Relaxed point defects in Y4Zr3O12 (P-1)

Each is one defect in a periodic cell, named by the atoms that it adds and removes. Nearby atoms may have rearranged, and its site needn't be the most stable one. Unless it was free, the lattice is the bulk crystal's, which may come from another functional.

One O vacancy (O47Y16Zr12, charge +1, atomic moments summing to 0.5 μB), loosely relaxed in r2SCAN:
75
Lattice="7.3678 -6.2965 0.0089 7.2941 1.2886 -6.3387 3.2408 11.2501 6.3526" pbc="T T T"
O 14.067 -3.209 -5.564
Y 11.763 -3.317 -5.486
O 10.186 -1.57 -5.174
Zr 14.624 -1.485 -4.557
O 7.59 0.317 -4.408
Zr 8.356 -1.652 -4.226
Y 11.477 -0.069 -3.867
O 11.409 -4.366 -3.577
O 12.689 -1.969 -3.639
O 10.4 1.887 -3.59
O 8.342 5.53 -2.844
O 9.549 -0.602 -2.749
O 13.678 3.214 -2.664
O 8.408 -3.014 -2.628
Y 9.489 -4.961 -2.461
Y 8.47 1.343 -2.502
Y 14.774 1.302 -2.45
Zr 5.223 2.935 -2.096
Zr 11.579 2.897 -2.068
O 6.09 1.02 -1.973
O 12.339 0.907 -1.915
O 11.27 7.186 -1.909
O 9.702 2.835 -1.173
O 10.819 -3.455 -1.13
O 16.079 2.795 -1.112
Y 9.255 -1.714 -0.852
O 5.899 4.417 -0.818
Y 14.476 4.519 -0.828
Y 8.173 4.591 -0.822
O 12.163 4.383 -0.716
O 6.986 -2.013 -0.418
O 1.967 0.477 -0.37
O 8.292 0.452 -0.425
O 13.552 6.743 -0.367
O 7.249 6.759 -0.348
Zr 12.638 -0.021 0.009
Zr 6.308 0.051 0.008
Zr 11.588 6.252 0.024
Zr 10.538 12.498 0.015
O 4.362 -0.509 0.33
O 10.674 -0.516 0.404
O 15.923 5.733 0.402
O 9.608 5.771 0.395
O 12.028 1.847 0.725
O 5.718 1.865 0.74
O 10.99 8.106 0.818
Y 3.413 1.699 0.859
Y 9.729 1.685 0.853
Y 8.693 7.981 0.889
O 1.887 3.435 1.107
O 8.135 3.412 1.143
O 7.098 9.687 1.158
O 6.557 -0.808 1.931
O 5.558 5.303 1.935
O 11.862 5.297 1.959
Zr 6.331 3.335 2.129
Zr 12.633 3.316 2.106
Y 3.117 4.897 2.485
Y 9.442 4.898 2.495
Y 8.368 11.194 2.49
O 4.223 2.999 2.72
O 10.527 2.976 2.696
O 9.394 0.561 2.758
O 8.39 6.882 2.802
O 9.487 9.31 2.816
O 7.517 4.334 3.606
O 5.336 8.207 3.641
O 6.456 10.628 3.599
Y 6.448 6.312 3.875
Zr 3.223 7.882 4.245
Zr 9.562 7.862 4.309
O 10.328 5.895 4.429
O 7.742 7.812 5.24
Y 6.13 9.516 5.497
O 3.835 9.353 5.602

One Y vacancy (O48Y15Zr12, charge -3), loosely relaxed in r2SCAN:
75
Lattice="7.3678 -6.2965 0.0089 7.2941 1.2886 -6.3387 3.2408 11.2501 6.3526" pbc="T T T"
Zr 7.282 1.278 -6.321
O 14.048 -3.112 -5.644
Y 11.751 -3.262 -5.483
O 10.126 -1.568 -5.247
O 7.478 0.202 -4.563
Zr 14.647 -1.708 -4.184
Zr 8.373 -1.592 -4.153
Y 11.427 -0.058 -3.821
O 12.521 -2.015 -3.654
O 11.414 -4.395 -3.61
O 10.6 1.953 -3.593
O 9.617 -0.761 -2.761
O 13.704 3.228 -2.691
O 7.311 3.277 -2.66
O 8.525 5.656 -2.737
O 8.375 -3.084 -2.633
Y 14.776 1.299 -2.479
Y 9.542 -4.93 -2.448
Zr 5.292 2.891 -2.088
Zr 11.565 2.876 -2.092
O 5.782 0.878 -1.854
O 12.387 0.9 -1.878
O 11.294 7.213 -1.928
O 10.811 -3.439 -1.129
O 16.102 2.82 -1.122
O 9.916 3 -0.988
Y 8.194 4.443 -0.896
O 6.855 -1.863 -0.782
Y 9.166 -1.644 -0.836
Y 14.495 4.541 -0.843
O 5.87 4.364 -0.672
O 12.27 4.417 -0.691
O 1.96 0.507 -0.368
O 7.274 6.76 -0.379
O 13.548 6.787 -0.377
Zr 6.298 -0.002 -0.032
O 8.246 0.342 -0.043
Zr 5.314 6.251 0.007
Zr 11.592 6.26 0.011
O 4.312 -0.532 0.402
O 10.709 -0.523 0.377
O 9.623 5.773 0.375
O 15.894 5.803 0.375
Y 9.736 1.678 0.785
O 12.1 1.81 0.787
O 5.699 1.858 0.786
O 11.014 8.123 0.793
Y 3.41 1.715 0.873
Y 8.731 7.977 0.855
O 1.813 3.439 1.145
O 8.135 3.412 1.148
O 7.128 9.709 1.142
O 6.556 -1.029 2.004
O 5.587 5.347 1.955
O 11.876 5.33 1.952
Zr 6.31 3.34 2.095
Zr 12.65 3.343 2.077
Y 3.095 4.93 2.459
Y 9.437 4.904 2.462
Y 8.433 11.199 2.489
O 10.547 3.005 2.643
O 4.244 3.098 2.738
O 8.349 6.869 2.746
O 9.465 9.25 2.738
O 9.418 0.62 2.761
O 7.53 4.346 3.599
O 5.344 8.214 3.615
O 6.45 10.616 3.581
Y 6.443 6.32 3.87
Zr 3.241 7.909 4.201
Zr 9.554 7.861 4.277
O 10.286 5.866 4.402
O 7.707 7.81 5.203
O 3.818 9.457 5.441
Y 6.127 9.547 5.5

One Y vacancy (O48Y15Zr12, charge -2, atomic moments summing to 0.8 μB), relaxed in r2SCAN:
75
Lattice="7.3678 -6.2965 0.0089 7.2941 1.2886 -6.3387 3.2408 11.2501 6.3526" pbc="T T T"
Zr 7.289 1.296 -6.326
O 14.051 -3.117 -5.625
Y 11.757 -3.272 -5.48
O 10.141 -1.555 -5.208
O 7.478 0.221 -4.548
Zr 8.297 -1.609 -4.287
Zr 14.653 -1.721 -4.162
Y 11.529 -0.043 -3.879
O 11.417 -4.39 -3.607
O 12.523 -2.014 -3.633
O 10.558 1.899 -3.581
O 9.6 -0.658 -2.762
O 8.462 -2.963 -2.684
O 13.701 3.223 -2.682
O 8.524 5.643 -2.73
O 7.307 3.266 -2.643
Y 9.538 -4.913 -2.46
Y 14.781 1.297 -2.475
Zr 5.295 2.887 -2.07
Zr 11.557 2.861 -2.073
O 5.775 0.868 -1.861
O 12.386 0.886 -1.887
O 11.297 7.204 -1.929
O 10.799 -3.435 -1.117
O 16.092 2.814 -1.12
O 9.919 2.994 -0.971
Y 8.192 4.442 -0.88
O 6.867 -1.874 -0.782
Y 9.154 -1.67 -0.771
Y 14.497 4.537 -0.845
O 5.87 4.357 -0.666
O 12.26 4.421 -0.708
O 1.965 0.505 -0.375
O 7.262 6.749 -0.378
O 13.545 6.792 -0.366
Zr 6.312 0.009 -0.054
O 8.266 0.341 -0.099
Zr 5.304 6.242 0.011
Zr 11.589 6.238 -0.003
O 4.326 -0.525 0.383
O 10.702 -0.535 0.391
O 9.62 5.774 0.385
O 15.906 5.8 0.365
O 10.977 8.147 0.735
Y 9.737 1.67 0.801
O 5.707 1.848 0.78
O 12.094 1.807 0.786
Y 8.688 7.963 0.847
Y 3.413 1.704 0.87
O 7.111 9.711 1.142
O 1.811 3.43 1.151
O 8.137 3.405 1.161
O 11.875 5.335 1.945
O 6.568 -1.026 1.989
O 5.568 5.321 1.969
Zr 6.317 3.327 2.102
Zr 12.64 3.338 2.088
Y 3.111 4.918 2.478
Y 9.437 4.908 2.467
Y 8.408 11.205 2.485
O 4.222 3.04 2.728
O 10.546 3.006 2.668
O 9.458 9.251 2.708
O 9.423 0.606 2.771
O 8.345 6.869 2.753
O 7.534 4.349 3.605
O 5.343 8.218 3.633
O 6.439 10.629 3.584
Y 6.439 6.315 3.873
Zr 3.238 7.9 4.219
Zr 9.546 7.887 4.267
O 10.342 5.937 4.387
O 7.723 7.817 5.202
O 3.825 9.441 5.492
Y 6.132 9.553 5.493

One Zr vacancy (O48Y16Zr11, charge -4), relaxed in r2SCAN:
75
Lattice="7.3678 -6.2965 0.0089 7.2941 1.2886 -6.3387 3.2408 11.2501 6.3526" pbc="T T T"
Y 11.77 -3.22 -5.469
O 10.108 -1.556 -5.211
O 7.614 0.353 -4.423
Zr 8.345 -1.646 -4.131
Y 11.579 -0.077 -3.873
O 11.42 -4.454 -3.651
O 12.409 -2.052 -3.639
O 10.43 1.889 -3.559
O 9.547 -0.677 -2.708
O 8.392 -3.093 -2.609
O 13.732 3.222 -2.636
Y 9.561 -4.954 -2.47
Y 14.791 1.22 -2.477
Y 8.473 1.351 -2.468
O 8.738 5.796 -2.463
O 7.324 3.121 -2.399
Zr 5.3 2.946 -2.144
Zr 11.605 2.875 -2.055
O 5.954 0.87 -1.958
O 12.351 0.909 -1.884
O 11.352 7.238 -1.902
O 10.8 -3.51 -1.181
O 9.809 2.828 -1.101
O 8.744 9.085 -1.092
Y 8.107 4.529 -0.9
O 6.88 -1.784 -0.832
O 5.769 4.493 -0.779
Y 14.503 4.512 -0.814
Y 9.179 -1.772 -0.742
O 12.21 4.397 -0.725
O 8.273 0.515 -0.368
O 13.586 6.735 -0.356
O 1.955 0.497 -0.345
O 7.214 6.789 -0.266
Zr 6.294 0 0.041
Zr 5.256 6.27 0.034
Zr 11.592 6.261 0.006
O 6.545 -4.392 0.086
O 4.321 -0.541 0.337
O 10.64 -0.43 0.404
O 15.965 5.666 0.425
O 9.632 5.773 0.419
O 12.028 1.891 0.722
O 5.677 1.971 0.678
Y 9.734 1.685 0.847
O 11.037 8.105 0.809
Y 3.389 1.774 0.863
Y 8.734 7.957 0.919
O 2.075 3.466 1.112
O 8.128 3.408 1.158
O 7.096 9.656 1.152
O 11.933 5.302 1.9
O 6.44 -0.542 1.984
O 5.581 5.297 1.955
Zr 6.315 3.3 2.131
Zr 12.636 3.328 2.089
Y 3.034 4.844 2.487
Y 9.429 4.896 2.462
Y 8.406 11.155 2.527
O 10.534 3.001 2.671
O 9.508 9.261 2.721
O 9.405 0.622 2.76
O 4.272 3.009 2.781
O 8.395 6.857 2.837
O 7.539 4.338 3.631
O 5.317 8.198 3.597
O 6.444 10.591 3.601
Y 6.436 6.31 3.89
Zr 3.223 7.88 4.216
O 10.444 5.738 4.273
Zr 9.58 7.761 4.476
O 7.612 7.854 5.175
O 3.794 9.417 5.498
Y 6.097 9.531 5.517
Zr 10.583 4.977 6.29

One Zr vacancy (O48Y16Zr11, charge -3, atomic moments summing to 0.8 μB), loosely relaxed in r2SCAN:
75
Lattice="7.3678 -6.2965 0.0089 7.2941 1.2886 -6.3387 3.2408 11.2501 6.3526" pbc="T T T"
Y 11.774 -3.229 -5.455
O 10.113 -1.549 -5.203
O 7.612 0.361 -4.421
Zr 8.333 -1.644 -4.145
Y 11.575 -0.087 -3.872
O 11.4 -4.438 -3.608
O 12.412 -2.049 -3.617
O 10.428 1.888 -3.552
O 9.54 -0.667 -2.708
O 8.387 -3.081 -2.61
O 13.735 3.219 -2.642
O 8.732 5.701 -2.592
Y 9.538 -4.954 -2.458
Y 14.78 1.238 -2.514
Y 8.475 1.354 -2.476
O 7.321 3.132 -2.404
Zr 5.287 2.952 -2.124
Zr 11.612 2.877 -2.047
O 5.947 0.887 -1.942
O 12.353 0.909 -1.885
O 11.332 7.226 -1.902
O 10.77 -3.47 -1.119
O 9.808 2.824 -1.102
O 8.736 9.083 -1.101
Y 8.101 4.503 -0.876
O 6.878 -1.78 -0.831
Y 9.151 -1.73 -0.783
Y 14.508 4.518 -0.812
O 12.216 4.396 -0.727
O 5.783 4.475 -0.747
O 8.279 0.509 -0.369
O 13.585 6.741 -0.355
O 1.947 0.506 -0.334
O 7.246 6.76 -0.332
Zr 6.293 0.001 0.034
Zr 5.274 6.278 0.014
Zr 11.602 6.261 0.016
O 6.549 -4.382 0.087
O 4.312 -0.522 0.342
O 10.657 -0.452 0.392
O 15.948 5.688 0.447
O 9.631 5.765 0.383
O 12.037 1.881 0.721
O 5.683 1.961 0.684
Y 9.738 1.681 0.848
O 11.029 8.106 0.803
Y 3.425 1.709 0.877
Y 8.731 7.964 0.913
O 8.133 3.402 1.15
O 2.066 3.478 1.144
O 7.092 9.654 1.154
O 11.917 5.299 1.906
O 6.443 -0.556 1.98
O 5.575 5.308 1.957
Zr 6.325 3.304 2.132
Zr 12.634 3.327 2.098
Y 3.151 4.903 2.473
Y 9.436 4.897 2.454
Y 8.393 11.162 2.537
O 10.529 2.991 2.671
O 9.502 9.269 2.715
O 9.416 0.599 2.762
O 4.277 3.004 2.769
O 8.397 6.855 2.828
O 7.539 4.335 3.622
O 5.312 8.194 3.608
O 6.433 10.595 3.606
Y 6.448 6.314 3.896
Zr 3.223 7.891 4.228
O 10.44 5.739 4.274
Zr 9.573 7.754 4.473
O 7.613 7.853 5.182
O 3.788 9.42 5.51
Y 6.092 9.529 5.522
Zr 10.574 4.98 6.302

One interstitial O atom (O49Y16Zr12, charge -2), loosely relaxed in r2SCAN:
77
Lattice="7.3678 -6.2965 0.0089 7.2941 1.2886 -6.3387 3.2408 11.2501 6.3526" pbc="T T T"
O 14.068 -3.186 -5.57
Y 11.771 -3.313 -5.441
O 10.164 -1.584 -5.223
O 7.57 0.322 -4.427
Zr 8.327 -1.643 -4.282
Zr 14.63 -1.727 -4.184
Y 11.473 -0.126 -3.835
O 11.407 -4.437 -3.552
O 12.514 -2.079 -3.618
O 10.343 1.886 -3.583
O 9.515 -0.692 -2.794
O 8.52 5.642 -2.774
O 8.357 -3.07 -2.746
Y 14.827 1.373 -2.633
O 7.337 3.215 -2.63
Y 9.479 -4.962 -2.477
Y 8.444 1.311 -2.511
O 13.589 3.208 -2.418
Zr 11.506 2.846 -2.014
O 6.04 0.87 -1.948
O 12.225 0.902 -1.924
Zr 5.225 2.842 -1.937
O 11.379 7.139 -1.912
O 10.672 -3.462 -1.178
O 9.683 2.815 -1.095
O 16.094 2.833 -1.136
Y 9.157 -1.744 -0.859
O 5.806 4.553 -0.914
Y 8.102 4.627 -0.861
O 6.859 -1.839 -0.756
Y 14.417 4.521 -0.791
O 12.077 4.404 -0.681
O 8.336 0.398 -0.523
O 1.954 0.464 -0.389
O 7.191 6.82 -0.406
O 13.561 6.712 -0.329
Zr 12.595 -0.019 0.034
Zr 11.569 6.254 0.016
Zr 6.39 0.14 0.151
O 5.501 2.147 0.278
O 10.627 -0.57 0.39
O 4.386 -0.437 0.431
O 15.925 5.716 0.414
O 9.585 5.841 0.376
O 11.933 1.868 0.744
O 10.96 8.168 0.673
Y 3.359 1.708 0.83
Y 8.644 7.973 0.83
Y 9.516 1.663 0.918
O 1.798 3.393 1.143
O 8.144 3.606 1.11
O 7.031 9.674 1.155
O 7.328 1.237 1.72
O 5.55 5.308 1.9
O 6.507 -1.155 1.975
O 11.815 5.297 1.967
Zr 6.415 3.063 2.135
Zr 12.56 3.287 2.106
Y 3.208 4.853 2.45
Y 9.401 4.924 2.474
Y 8.356 11.177 2.52
O 4.297 2.905 2.671
O 9.455 9.273 2.683
O 9.616 0.514 2.831
O 10.484 3.005 2.789
O 8.326 6.878 2.763
O 7.492 4.262 3.6
O 5.345 8.184 3.639
O 6.425 10.605 3.599
Y 6.422 6.241 3.85
Zr 3.281 7.847 4.306
Zr 9.524 7.922 4.273
O 10.276 5.906 4.446
O 7.714 7.782 5.235
Y 6.183 9.545 5.518
O 3.891 9.378 5.624
Zr 10.583 4.923 6.334

One interstitial O atom (O49Y16Zr12, charge -1, atomic moments summing to 0.9 μB), loosely relaxed in r2SCAN:
77
Lattice="7.3678 -6.2965 0.0089 7.2941 1.2886 -6.3387 3.2408 11.2501 6.3526" pbc="T T T"
O 14.08 -3.178 -5.569
Y 11.772 -3.304 -5.447
O 10.161 -1.578 -5.221
O 7.566 0.32 -4.43
Zr 8.329 -1.646 -4.28
Zr 14.635 -1.712 -4.187
Y 11.454 -0.108 -3.835
O 12.536 -2.028 -3.644
O 10.347 1.893 -3.584
O 11.423 -4.411 -3.55
O 9.518 -0.683 -2.792
O 8.508 5.634 -2.757
O 8.358 -3.062 -2.731
O 7.34 3.217 -2.65
Y 9.481 -4.957 -2.483
Y 8.445 1.31 -2.522
Y 14.844 1.353 -2.51
O 13.601 3.201 -2.468
O 6.039 0.875 -1.964
Zr 11.506 2.843 -2.014
O 12.237 0.901 -1.909
Zr 5.225 2.852 -1.95
O 11.365 7.143 -1.915
O 10.68 -3.451 -1.176
O 9.69 2.809 -1.091
O 16.09 2.825 -1.122
Y 9.157 -1.74 -0.862
O 5.817 4.555 -0.925
Y 8.109 4.593 -0.856
Y 14.424 4.523 -0.786
O 6.852 -1.841 -0.744
O 12.095 4.392 -0.689
O 8.33 0.407 -0.522
O 1.954 0.469 -0.395
O 7.202 6.81 -0.39
O 13.553 6.712 -0.328
Zr 12.597 -0.029 0.022
Zr 11.565 6.245 0.018
Zr 6.353 0.116 0.069
O 5.51 2.156 0.268
O 10.63 -0.56 0.406
O 4.375 -0.44 0.425
O 15.921 5.728 0.406
O 9.578 5.799 0.389
O 11.958 1.853 0.749
O 10.959 8.146 0.694
Y 3.354 1.71 0.823
Y 9.597 1.626 0.902
Y 8.656 7.968 0.856
O 1.796 3.408 1.146
O 8.123 3.512 1.115
O 7.04 9.672 1.153
O 7.302 1.245 1.65
O 5.561 5.255 1.902
O 6.538 -1.055 1.986
O 11.817 5.292 1.965
Zr 12.574 3.295 2.107
Zr 6.345 3.149 2.162
Y 3.181 4.856 2.465
Y 9.411 4.907 2.486
Y 8.358 11.18 2.506
O 4.268 2.911 2.68
O 9.453 9.271 2.689
O 9.566 0.514 2.84
O 10.488 2.986 2.773
O 8.329 6.865 2.771
O 7.483 4.266 3.597
O 5.344 8.188 3.641
O 6.429 10.611 3.594
Y 6.423 6.257 3.871
Zr 3.28 7.853 4.304
Zr 9.525 7.913 4.271
O 10.278 5.9 4.437
O 7.714 7.781 5.234
Y 6.172 9.543 5.513
O 3.879 9.372 5.624
Zr 10.586 4.927 6.336

One interstitial Y atom (O48Y17Zr12, charge +3), loosely relaxed in r2SCAN:
77
Lattice="7.3678 -6.2965 0.0089 7.2941 1.2886 -6.3387 3.2408 11.2501 6.3526" pbc="T T T"
Y 11.637 -3.312 -5.55
O 10.105 -1.533 -5.22
Zr 14.392 -1.539 -4.763
O 7.537 0.241 -4.427
Zr 8.335 -1.709 -4.174
Y 11.377 -0.039 -3.9
O 12.554 -1.942 -3.845
O 10.196 1.852 -3.781
O 11.423 -4.371 -3.613
O 11.527 4.38 -3.265
Y 9.441 3.768 -3.169
O 7.348 3.164 -3.052
O 9.548 -0.668 -2.72
O 8.66 5.683 -2.57
Y 9.487 -4.951 -2.506
O 8.389 -3.041 -2.548
Y 8.27 1.119 -2.507
O 13.688 3.186 -2.477
Y 14.863 1.284 -2.425
Zr 5.269 2.96 -2.277
O 12.344 0.812 -1.951
O 6.02 0.989 -1.896
O 11.331 7.3 -1.905
Zr 11.856 2.785 -1.546
O 10.869 -3.437 -1.174
O 9.757 2.916 -1.171
O 8.768 9.074 -1.114
O 5.833 4.431 -0.912
Y 9.294 -1.764 -0.823
Y 14.606 4.558 -0.774
Y 8.044 4.689 -0.611
O 6.992 -1.953 -0.415
O 1.962 0.466 -0.424
O 8.289 0.451 -0.405
O 13.537 6.726 -0.433
O 12.362 4.315 -0.329
O 7.199 6.777 -0.271
Zr 12.599 -0.095 -0.056
Zr 11.583 6.302 0.043
Zr 6.347 0.046 0.073
O 4.38 -0.527 0.272
O 6.591 -4.36 0.358
O 10.657 -0.496 0.421
O 11.956 1.905 0.435
O 9.616 5.781 0.42
O 15.944 5.769 0.46
Y 3.53 1.56 0.607
Y 9.65 1.72 0.837
O 5.741 1.816 0.923
Y 8.709 7.989 0.933
O 11.014 8.081 0.857
O 1.827 3.331 1.173
O 8.075 3.394 1.184
O 7.161 9.662 1.166
O 5.556 5.263 1.904
O 6.596 -0.855 1.969
Zr 12.63 3.427 1.97
O 11.838 5.399 1.974
Zr 6.308 3.292 2.282
Y 9.457 4.909 2.516
Y 3.304 5.129 2.514
Y 8.364 11.145 2.517
O 10.558 2.997 2.562
O 9.399 0.623 2.734
O 8.417 6.867 2.831
O 9.497 9.279 2.88
O 5.322 8.224 3.48
O 6.401 10.636 3.524
O 7.524 4.326 3.625
Y 6.456 6.357 3.841
Zr 3.243 7.963 4.18
O 10.344 5.808 4.394
Zr 9.558 7.78 4.395
O 7.661 7.84 5.192
Y 6.108 9.512 5.423
O 3.804 9.418 5.505
Zr 10.603 4.906 6.324

One interstitial Y atom (O48Y17Zr12, charge +2, atomic moments summing to 0.8 μB), loosely relaxed in r2SCAN:
77
Lattice="7.3678 -6.2965 0.0089 7.2941 1.2886 -6.3387 3.2408 11.2501 6.3526" pbc="T T T"
Y 11.674 -3.304 -5.534
O 10.106 -1.544 -5.224
Zr 14.451 -1.573 -4.648
O 7.54 0.257 -4.418
Zr 8.339 -1.697 -4.184
Y 11.383 -0.055 -3.893
O 12.523 -1.956 -3.797
O 10.228 1.852 -3.753
O 11.431 -4.39 -3.616
Y 9.438 3.768 -3.169
O 7.323 3.164 -2.942
O 9.539 -0.667 -2.722
O 8.398 -3.046 -2.576
O 8.629 5.683 -2.594
Y 9.496 -4.958 -2.503
Y 8.276 1.13 -2.46
O 13.717 3.2 -2.524
Y 14.856 1.299 -2.433
Zr 5.267 2.948 -2.249
O 12.338 0.823 -1.968
O 6.014 0.946 -1.894
O 11.33 7.283 -1.915
Zr 11.796 2.817 -1.664
O 10.857 -3.463 -1.183
O 9.66 2.878 -1.145
O 8.768 9.084 -1.11
O 5.807 4.44 -0.883
Y 9.281 -1.774 -0.813
Y 14.571 4.55 -0.791
Y 8.027 4.665 -0.628
O 6.992 -1.979 -0.438
O 8.288 0.421 -0.379
O 1.973 0.467 -0.417
O 12.304 4.348 -0.432
O 13.537 6.744 -0.407
O 7.205 6.785 -0.291
Zr 12.599 -0.042 -0.063
Zr 11.578 6.301 0.032
Zr 6.346 -0.005 0.078
O 4.373 -0.535 0.294
O 10.657 -0.464 0.395
O 9.605 5.781 0.413
O 15.945 5.751 0.435
O 6.651 -4.397 0.464
O 11.954 1.932 0.455
Y 3.546 1.584 0.627
Y 9.663 1.73 0.827
O 10.999 8.09 0.847
O 5.766 1.812 0.891
Y 8.703 7.985 0.924
O 1.929 3.376 1.149
O 8.086 3.418 1.194
O 7.14 9.666 1.154
O 5.56 5.303 1.9
O 6.605 -0.864 1.984
Zr 12.617 3.403 1.974
O 11.843 5.38 1.964
Zr 6.31 3.303 2.255
Y 9.448 4.915 2.513
Y 3.298 5.116 2.466
Y 8.363 11.149 2.507
O 10.548 3.002 2.589
O 9.408 0.622 2.736
O 8.41 6.876 2.826
O 9.495 9.28 2.869
O 4.256 3.089 2.97
O 5.325 8.222 3.488
O 6.408 10.627 3.529
O 7.515 4.345 3.628
Y 6.457 6.353 3.851
Zr 3.241 7.95 4.187
O 10.338 5.828 4.405
Zr 9.571 7.807 4.39
O 7.682 7.836 5.204
Y 6.115 9.516 5.431
O 3.821 9.409 5.513
Zr 3.241 11.202 6.326

One interstitial Zr atom (O48Y16Zr13, charge +4), loosely relaxed in r2SCAN:
77
Lattice="7.3678 -6.2965 0.0089 7.2941 1.2886 -6.3387 3.2408 11.2501 6.3526" pbc="T T T"
Y 11.636 -3.302 -5.554
O 10.116 -1.514 -5.213
Zr 14.383 -1.54 -4.783
O 7.541 0.257 -4.433
Zr 8.336 -1.696 -4.184
Y 11.371 -0.03 -3.901
O 12.573 -1.921 -3.841
O 10.138 1.951 -3.766
O 11.424 -4.351 -3.611
O 11.43 4.351 -3.264
Zr 9.439 3.786 -3.173
O 7.452 3.218 -3.085
O 9.554 -0.634 -2.717
O 8.399 -3.015 -2.553
O 8.758 5.619 -2.563
Y 9.478 -4.942 -2.518
Y 8.248 1.127 -2.516
O 13.676 3.192 -2.496
Y 14.88 1.298 -2.432
Zr 5.249 2.973 -2.268
O 12.325 0.827 -1.969
O 6.025 1.035 -1.892
O 11.344 7.311 -1.909
Zr 11.865 2.807 -1.553
O 9.722 2.999 -1.251
O 10.873 -3.406 -1.172
O 8.766 9.082 -1.13
O 5.851 4.449 -0.938
Y 9.298 -1.737 -0.836
Y 14.608 4.57 -0.776
Y 8.05 4.709 -0.582
O 7.017 -1.938 -0.41
O 1.971 0.479 -0.429
O 8.294 0.477 -0.41
O 12.357 4.334 -0.352
O 13.542 6.738 -0.436
O 7.202 6.797 -0.298
Zr 12.602 -0.078 -0.084
Zr 11.59 6.319 0.042
Zr 6.36 0.061 0.089
O 4.39 -0.514 0.296
O 6.593 -4.351 0.351
O 10.666 -0.493 0.414
O 11.938 1.919 0.413
O 9.617 5.802 0.43
O 15.949 5.781 0.455
Y 3.536 1.571 0.586
Y 9.659 1.723 0.84
O 11.017 8.103 0.846
O 5.738 1.829 0.931
Y 8.712 8.004 0.932
O 1.863 3.288 1.248
O 8.082 3.387 1.182
O 7.16 9.674 1.16
O 5.565 5.248 1.889
O 6.635 -0.847 1.973
Zr 12.637 3.433 1.973
O 11.841 5.402 1.968
Zr 6.335 3.307 2.263
Y 9.478 4.924 2.523
Y 3.344 5.154 2.512
Y 8.362 11.158 2.511
O 10.557 2.997 2.559
O 9.403 0.617 2.722
O 8.425 6.878 2.831
O 9.501 9.296 2.879
O 5.329 8.233 3.472
O 6.405 10.65 3.52
O 7.531 4.331 3.618
Y 6.468 6.372 3.838
Zr 3.252 7.974 4.181
O 10.359 5.827 4.388
Zr 9.56 7.796 4.385
O 7.669 7.855 5.191
Y 6.119 9.526 5.419
O 3.814 9.427 5.502
Zr 10.608 4.913 6.318

One interstitial Zr atom (O48Y16Zr13, charge +3, atomic moments summing to 0.8 μB), loosely relaxed in r2SCAN:
77
Lattice="7.3678 -6.2965 0.0089 7.2941 1.2886 -6.3387 3.2408 11.2501 6.3526" pbc="T T T"
Y 11.667 -3.295 -5.544
O 10.111 -1.524 -5.216
Zr 14.459 -1.58 -4.683
O 7.538 0.267 -4.423
Zr 8.336 -1.687 -4.185
Y 11.369 -0.041 -3.893
O 12.552 -1.926 -3.818
O 10.136 1.94 -3.766
O 11.437 -4.364 -3.617
Zr 9.442 3.786 -3.17
O 7.398 3.203 -2.993
O 9.544 -0.637 -2.717
O 8.405 -3.022 -2.569
O 8.753 5.63 -2.57
Y 9.492 -4.945 -2.515
Y 8.251 1.139 -2.472
O 13.7 3.197 -2.517
Y 14.881 1.312 -2.44
Zr 5.264 2.967 -2.257
O 12.307 0.854 -1.984
O 6.015 0.992 -1.887
O 11.346 7.301 -1.919
Zr 11.788 2.851 -1.657
O 10.872 -3.428 -1.187
O 9.634 2.943 -1.202
O 8.771 9.09 -1.126
O 5.824 4.465 -0.92
Y 9.295 -1.752 -0.821
Y 14.581 4.565 -0.79
Y 8.037 4.684 -0.604
O 7.016 -1.97 -0.411
O 8.292 0.443 -0.384
O 1.982 0.481 -0.426
O 12.307 4.365 -0.438
O 13.54 6.753 -0.413
O 7.206 6.803 -0.318
Zr 12.597 -0.028 -0.091
Zr 11.581 6.322 0.032
Zr 6.36 0.012 0.096
O 4.383 -0.522 0.316
O 6.645 -4.381 0.435
O 10.666 -0.462 0.39
O 11.94 1.954 0.416
O 9.606 5.8 0.426
O 15.951 5.767 0.433
Y 3.553 1.597 0.604
Y 9.662 1.736 0.826
O 11 8.11 0.842
O 5.767 1.815 0.914
Y 8.705 8 0.925
O 7.142 9.676 1.148
O 1.949 3.336 1.201
O 8.086 3.411 1.195
O 5.575 5.29 1.884
O 6.651 -0.873 1.988
Zr 12.625 3.418 1.974
O 11.847 5.391 1.959
Zr 6.325 3.312 2.253
Y 9.464 4.928 2.522
Y 3.339 5.14 2.469
Y 8.361 11.16 2.503
O 10.552 3.004 2.575
O 9.413 0.62 2.723
O 8.42 6.886 2.828
O 9.497 9.296 2.876
O 4.193 3.076 2.98
O 5.332 8.234 3.476
O 6.41 10.643 3.524
O 7.519 4.347 3.623
Y 6.468 6.369 3.848
Zr 3.252 7.966 4.182
O 10.353 5.839 4.399
Zr 9.573 7.813 4.387
O 7.687 7.853 5.202
Y 6.125 9.53 5.427
O 3.83 9.419 5.507
Zr 3.249 11.205 6.317
